Relaxed surfaces of Sr3Lu4O9 (R32)

Miller indices refer to the conventional cell with roughly a = 5.8 Å, c = 24.5 Å. A slab's termination, or an adsorbate's site, needn't be the most stable one. Unless it was free, the lattice is the bulk crystal's, which may come from another functional.

A (01-12) slab (12 Lu, 27 O and 9 Sr atoms), relaxed in r2SCAN with the first 16 atoms held:
48
Lattice="5.8652 0 0 0 8.8943 0 0 0 28.8967" pbc="T T F"
Sr 2.933 6.96 12.397
O 5.377 6.96 12.397
O 3.449 3.775 12.991
Sr 0 4.492 13.212
O 1.148 0.416 13.833
Lu 2.933 1.62 13.86
O 1.71 6.154 14.354
Lu 0 7.495 14.448
O 4.2 0.075 14.66
O 1.268 3.018 14.83
Lu 2.933 4.492 15.042
O 4.643 5.832 15.136
Lu 0 1.473 15.631
O 4.081 2.677 15.657
Sr 2.933 7.495 16.279
O 0.517 8.212 16.5
O 2.342 8.641 7.718
Sr 0.133 0.443 7.97
O 0.645 5.446 8.417
Sr 2.848 6.404 8.435
O 4.357 2.198 9.254
Lu 0.027 3.675 9.375
Lu 2.997 0.512 9.581
O 4.741 8.071 9.559
O 1.354 1.981 9.716
O 4.205 4.937 10.194
Lu 0.023 6.465 10.323
O 1.761 7.729 10.439
Lu 2.971 3.331 10.934
O 1.111 4.468 11.077
Sr 0.024 0.563 11.573
O 3.383 1.224 11.784
Sr 0.001 4.724 17.034
O 2.491 4.921 17.185
O 0.355 2.228 17.587
Sr 3.066 2.472 18.051
O 4.025 7.428 18.436
Lu 0.113 8.47 18.555
O 4.692 4.161 19.257
Lu 2.942 5.449 19.305
O 1.668 0.875 19.492
O 1.272 6.978 19.471
Lu 0.211 2.489 19.659
O 4.649 0.893 19.816
O 1.621 3.999 20.113
Lu 3.119 8.354 20.126
Sr 0.001 5.655 20.977
O 3.674 6.551 21.105

A (01-12) slab (24 Lu, 54 O and 18 Sr atoms), relaxed in r2SCAN with the first 36 atoms held:
96
Lattice="5.8652 0 0 0 17.7885 0 0 0 29.4906" pbc="T T F"
Sr 2.933 6.96 12.397
O 5.377 6.96 12.397
Sr 2.933 15.855 12.397
O 5.377 15.855 12.397
O 3.449 3.775 12.991
O 3.449 12.669 12.991
Sr 0 4.492 13.212
Sr 0 13.387 13.212
O 1.148 0.416 13.833
O 1.148 9.31 13.833
Lu 2.933 1.62 13.86
Lu 2.933 10.514 13.86
O 1.71 6.154 14.354
Lu 0 7.495 14.448
O 1.71 15.049 14.354
Lu 0 16.39 14.448
O 4.2 0.075 14.66
O 4.2 8.969 14.66
O 1.268 3.018 14.83
O 1.268 11.912 14.83
Lu 2.933 4.492 15.042
Lu 2.933 13.386 15.042
O 4.643 5.832 15.136
O 4.643 14.727 15.136
Lu 0 1.473 15.631
Lu 0 10.367 15.631
O 4.081 2.677 15.657
O 4.081 11.571 15.657
Sr 2.933 7.495 16.279
Sr 2.933 16.389 16.279
O 0.517 8.212 16.5
O 0.517 17.106 16.5
Sr 0 5.027 17.094
O 2.444 5.027 17.094
Sr 0 13.921 17.094
O 2.444 13.921 17.094
O 2.345 17.585 7.709
Sr 0.134 0.465 7.97
O 0.657 5.387 8.42
O 0.687 14.356 8.408
Sr 2.863 15.315 8.381
Sr 2.912 6.165 8.643
O 4.353 2.212 9.273
Lu 0.225 12.475 9.307
Lu 0.051 3.664 9.436
O 4.498 7.87 9.413
O 1.846 11.126 9.397
O 4.76 16.979 9.547
Lu 3.004 0.494 9.587
O 1.365 1.979 9.781
Lu 3.179 9.483 9.783
O 4.712 11.018 10.045
O 4.184 13.891 10.051
O 4.236 4.908 10.248
Lu 5.864 6.53 10.256
O 1.752 7.788 10.258
Lu 0.019 15.32 10.273
O 1.766 16.617 10.435
Lu 3.074 12.327 10.918
Lu 2.982 3.29 10.959
O 1.179 4.543 11.072
O 1.093 13.324 11.055
Sr 0.335 9.54 11.487
Sr 0.031 0.512 11.573
O 3.399 1.209 11.799
O 2.969 9.971 11.806
O 0.467 1.884 17.692
O 0.037 10.91 17.684
Sr 2.963 2.581 17.918
Sr 3.268 11.342 18.004
O 4.025 7.557 18.436
O 4.112 16.339 18.419
Lu 0.05 17.591 18.531
Lu 0.141 8.555 18.572
O 4.699 4.264 19.056
Lu 2.951 5.561 19.217
O 4.684 13.093 19.233
Lu 2.931 14.352 19.235
O 1.303 15.974 19.243
O 1.252 6.99 19.439
O 1.779 9.863 19.445
O 4.297 1.114 19.71
Lu 0.246 11.398 19.707
Lu 0.071 2.599 19.903
O 1.827 3.902 19.943
O 4.778 9.755 20.094
O 1.566 13.011 20.078
Lu 2.984 17.217 20.055
O 1.421 0.88 20.217
Lu 3.158 8.406 20.183
Sr 5.845 14.716 20.848
Sr 5.796 5.567 21.11
O 3.62 6.525 21.082
O 3.59 15.494 21.07
Sr 3.067 2.627 21.521
O 5.278 3.296 21.781

A (02-27) slab (20 Lu, 45 O and 15 Sr atoms), relaxed in r2SCAN:
80
Lattice="5.8652 0 0 2.9326 20.274 0 0 0 24.8558" pbc="T T F"
O 4.912 12.243 8.035
O 3.521 2.214 8.228
O 5.273 5.946 8.244
O 4.489 15.774 8.194
Lu 5.937 14.189 8.253
Lu 3.016 17.254 8.327
Sr 5.524 8.307 8.367
O 3.131 8.979 8.355
Lu 3.179 11.281 8.367
Sr 5.695 3.13 8.486
O 7.405 15.765 8.513
O 7.556 19.045 8.515
Sr 2.859 6.222 8.644
Lu 3.067 0.133 8.653
O 7.63 12.729 8.775
O 4.52 18.935 8.856
O 1.067 1.408 9.799
O 1.686 4.515 9.923
Sr 5.878 17.015 9.914
O 1.104 7.591 10.141
Sr 2.953 14.466 10.118
Lu 2.975 19.814 10.159
Lu 2.817 2.686 10.257
O 3.641 10.898 10.348
O 5.484 14.297 10.327
Lu 5.803 5.735 10.386
Sr 5.971 11.825 10.488
O 3.058 17.357 10.491
O 3.902 0.58 10.578
Lu 2.778 8.882 10.62
O 4.598 3.939 10.654
O 4.109 7.145 10.68
O 7.026 9.947 11.744
O 7.698 13.165 12.07
Sr 2.861 5.355 12.184
Lu 5.715 8.327 12.282
O 6.729 16.499 12.272
O 3.363 19.612 12.316
O 2.388 2.714 12.428
Sr 5.787 2.714 12.428
Lu 2.991 11.362 12.437
Lu 5.924 14.339 12.419
O 6.296 6.089 12.54
O 3.797 9.202 12.584
Lu 2.783 17.374 12.574
Sr 2.861 0.072 12.671
O 4.766 12.536 12.786
O 4.093 15.754 13.112
O 4.598 1.488 14.201
Lu 5.711 16.819 14.235
O 7.042 18.556 14.176
O 3.902 4.847 14.277
O 5.991 8.344 14.365
Sr 3.039 13.876 14.368
O 2.551 11.404 14.529
O 6.574 14.803 14.508
Lu 8.736 19.966 14.47
Lu 2.817 2.741 14.599
Lu 5.907 5.887 14.697
Sr 5.886 11.235 14.738
O 4.036 18.11 14.715
O 1.686 0.912 14.932
Sr 2.945 8.686 14.941
O 1.067 4.019 15.057
O 1.587 6.766 16
O 4.697 12.971 16.081
Lu 3.067 5.294 16.203
Sr 5.792 19.479 16.212
O 4.623 6.656 16.341
O 4.473 9.936 16.342
Sr 5.695 2.297 16.369
Lu 5.948 8.447 16.529
Lu 6.112 14.42 16.489
O 6.063 16.722 16.501
Sr 2.592 17.394 16.489
O 3.521 3.213 16.628
Lu 3.004 11.512 16.603
O 8.205 19.755 16.612
O 1.557 9.927 16.662
O 1.979 13.458 16.821

A (01-15) slab (12 Lu, 27 O and 9 Sr atoms), relaxed in r2SCAN:
48
Lattice="5.8652 0 0 2.9326 11.8029 0 0 0 25.429" pbc="T T F"
O 5.178 1.75 7.7
Lu 5.978 3.644 7.885
O 4.896 5.435 8.026
O 2.016 4.354 8.39
O 3.444 8.466 8.447
Lu 3.019 6.277 8.521
Sr 2.955 11.566 8.743
Sr 5.716 9.158 8.827
O 5.311 11.756 9.034
Sr 3.297 2.289 9.141
O 7.038 7.24 9.698
O 5.536 3.466 9.954
Lu 5.745 5.631 10.147
O 3.812 6.4 10.529
O 7.519 10.294 10.481
Lu 2.8 8.484 10.585
O 4.594 9.581 11.112
Lu 5.755 11.45 11.12
O 3.983 1.483 11.506
O 1.185 1.012 11.983
Lu 5.662 2.721 11.977
O 6.262 5.204 12.148
Sr 2.801 5.476 12.636
O 2.338 8.16 12.714
Sr 5.767 8.16 12.714
Sr 2.801 10.843 12.793
O 6.262 11.115 13.281
O 4.118 3.504 13.446
Lu 2.729 1.795 13.452
O 1.05 3.033 13.923
Lu 5.755 4.87 14.309
O 4.594 6.738 14.317
Lu 2.8 7.836 14.844
O 1.654 6.026 14.948
O 3.812 9.919 14.899
Lu 5.745 10.689 15.282
O 2.604 1.05 15.475
O 7.038 9.08 15.731
Sr 6.23 2.228 16.288
O 5.311 4.563 16.395
Sr 5.716 7.162 16.602
Sr 2.955 4.753 16.686
Lu 3.019 10.042 16.908
O 4.948 0.163 17.039
O 3.444 7.854 16.982
O 4.896 10.884 17.403
Lu 3.045 0.872 17.544
O 2.246 2.766 17.728

A (11-26) slab (20 Lu, 45 O and 15 Sr atoms), relaxed in r2SCAN with the first 28 atoms held:
80
Lattice="10.1589 0 0 3.3863 10.1016 0 0 0 27.4226" pbc="T T F"
O 7.137 6.471 11.554
Lu 6.773 4.329 12.071
Sr 10.159 4.896 12.475
O 10.09 9.176 12.56
Sr 5.079 10.084 12.573
O 6.349 2.297 12.723
O 10.583 2.297 12.723
Lu 5.079 0.549 12.977
O 7.206 8.809 13.074
O 3.021 8.739 13.171
O 3.386 1.871 13.321
O 5.148 5.205 13.33
Lu 3.386 6.42 13.562
Sr 8.466 1.588 13.718
O 8.032 4.838 13.844
O 2.058 4.769 13.941
Lu 6.773 6.858 13.874
Lu 1.693 2.626 14.459
Sr 5.079 3.193 14.863
O 5.011 7.473 14.947
Sr 10.159 8.381 14.961
O 1.269 0.595 15.111
O 5.503 0.595 15.111
Lu 3.386 8.948 15.365
O 12.286 7.106 15.462
O 8.101 7.037 15.559
O 8.466 0.169 15.708
O 10.228 3.502 15.717
O 6.602 4.906 7.743
Sr 1.666 3.328 7.799
O 10.623 5.595 7.92
O 3.782 2.004 8.03
Sr 9.969 7.829 8.127
O 5.131 9.157 8.074
O 9.807 2.01 8.419
Lu 4.987 3.769 8.36
O 3.542 5.18 8.534
Sr 8.67 4.433 8.689
Sr 5.737 6.935 8.757
Lu 3.396 9.972 8.86
O 7.793 8.291 9.032
Lu 3.34 0.184 9.053
O 12.232 8.258 9.109
Lu 12.035 6.022 9.557
O 1.598 0.684 10.234
O 5.523 3.649 10.346
O 1.333 3.975 10.262
Sr 6.815 1.531 10.418
Lu 10.226 2.256 10.639
O 10.178 7.09 10.586
O 4.728 0.304 10.769
O 8.966 0.405 10.792
O 8.496 3.519 10.979
Lu 8.372 8.134 11.14
Lu 11.826 8.512 11.465
Sr 3.409 3.648 11.573
O 2.634 6.42 11.57
Lu 8.478 4.728 15.917
O 7.177 3.049 16.183
O 2.943 3.202 16.174
Lu 11.764 5.109 16.17
Sr 3.447 0.304 16.297
Lu 6.757 0.808 16.955
O 10.063 5.987 17.15
Sr 9.97 1.628 17.263
O 9.777 8.865 17.507
Sr 4.994 6.382 17.566
Lu 8.343 7.282 17.595
O 5.041 1.983 17.668
O 7.304 5.387 17.733
O 3.696 8.894 17.817
O 2.718 5.397 17.926
Sr 11.748 7.597 18.082
O 6.578 8.473 18.191
Lu 3.406 3.233 18.262
Lu 6.673 3.415 18.337
O 2.051 1.361 18.522
O 7.96 1.716 18.546
O 4.971 4.355 19.095
Lu 5.151 9.555 19.073

A (10-17) slab (32 Lu, 72 O and 24 Sr atoms), relaxed in r2SCAN with the first 52 atoms held:
128
Lattice="11.7304 0 0 -2.9326 14.426 0 0 0 27.0411" pbc="T T F"
O 0.517 10.356 11.73
O 6.382 10.356 11.73
Sr 2.933 2.174 11.762
Sr 8.798 2.174 11.762
Lu 0 12.444 11.811
Lu 5.865 12.444 11.811
Lu 0 8.198 11.99
Lu 5.865 8.198 11.99
O -0.488 6.08 12.073
Sr 2.933 6.08 12.073
O 5.377 6.08 12.073
Sr 8.798 6.08 12.073
Lu 0 3.962 12.155
Lu 5.865 3.962 12.155
Lu 2.933 14.142 12.334
Lu 8.798 14.142 12.334
O 0.517 1.804 12.415
O 6.382 1.804 12.415
Sr 2.933 9.986 12.383
Sr 8.798 9.986 12.383
O -1.784 12.16 12.982
O 4.081 12.16 12.982
O 1.71 7.819 13.28
O 7.576 7.819 13.28
O 4.2 3.438 13.549
O 10.065 3.438 13.549
O 1.268 12.895 13.492
O 7.133 12.895 13.492
O -1.222 8.514 13.762
O 4.643 8.514 13.762
O 1.148 4.173 14.06
O 7.014 4.173 14.06
O 0.517 0.103 14.626
O 6.382 0.103 14.626
Lu 0 2.191 14.707
Lu 5.865 2.191 14.707
Sr 0 6.347 14.658
Sr 5.865 6.347 14.658
Lu 2.933 12.371 14.886
Lu 8.798 12.371 14.886
Sr 0 10.253 14.968
O 2.444 10.253 14.968
Sr 5.865 10.253 14.968
O 8.31 10.253 14.968
Lu 2.933 8.135 15.051
Lu 8.798 8.135 15.051
Lu 2.933 3.889 15.23
Lu 8.798 3.889 15.23
O 3.449 5.977 15.311
O 9.314 5.977 15.311
Sr 0 14.159 15.279
Sr 5.865 14.159 15.279
Sr 2.531 11.845 8.014
O 1.428 9.751 8.061
O 6.717 4.065 8.168
O 4.168 9.995 8.216
O 2.062 14.244 8.187
O 7.885 14.316 8.245
O 9.694 9.98 8.554
O 3.282 6.146 8.778
O 9.363 6.109 8.825
Lu 2.853 8.351 8.908
Sr 8.894 12.336 8.908
Sr 6.034 1.884 9.04
O 2.482 1.934 9.094
Lu 8.593 4.029 9.057
Lu 8.849 8.132 9.099
Lu 2.983 4.031 9.178
O 8.45 1.853 9.253
Sr 5.768 5.842 9.315
Lu 6.064 14.212 9.261
Lu 0.317 14.288 9.257
Lu -0.064 9.99 9.416
Lu 5.709 10.012 9.546
O 0.212 12.107 9.481
Sr 0.046 1.561 9.559
Sr -0.1 5.868 9.574
O 6.459 12.012 9.569
O 6.853 8.157 9.769
O 1.041 7.976 10.092
O 10.569 3.664 10.307
O 4.575 3.671 10.387
O -1.646 13.834 10.643
O 4.129 8.731 10.669
O 1.718 4.329 10.786
O 4.387 13.783 10.78
O 7.624 4.332 10.919
O 9.832 8.342 10.877
O 10.03 0.039 11.124
O 4.055 0.021 11.195
O 4.129 1.913 15.911
O 9.978 1.866 15.871
O -1.158 12.024 16.11
O 1.083 7.932 16.216
O 4.662 11.991 16.243
O 7.299 2.415 16.288
O 1.33 2.607 16.339
O 7.068 7.594 16.371
O 7.509 12.646 16.657
O 1.805 12.704 16.756
O 4.016 8.394 16.908
O 9.777 8.159 17.274
Sr 5.943 0.466 17.516
O 9.349 4.269 17.477
Lu 8.624 6.303 17.499
Sr 2.847 10.474 17.464
O 3.105 4.301 17.585
Lu 2.821 6.392 17.626
Sr 8.696 10.482 17.736
O 2.601 0.06 17.787
Lu 3.175 2.114 17.788
Lu 9.08 2.061 17.784
Lu 5.902 12.304 17.861
Lu 0.036 8.194 17.958
Lu -0.178 12.302 17.977
Sr -2.763 14.388 17.954
O 5.394 14.398 17.963
Sr 0.114 3.976 18.107
Lu 5.777 8.004 18.129
O 0.571 10.22 18.183
O 6.217 10.198 18.281
O 0.853 6.347 18.525
O 10.88 1.959 18.789
O 4.946 2.19 18.842
O 7.071 6.335 18.817
O -2.047 12.232 18.871
O 4.308 6.673 18.994
Sr 5.381 4.561 19.097
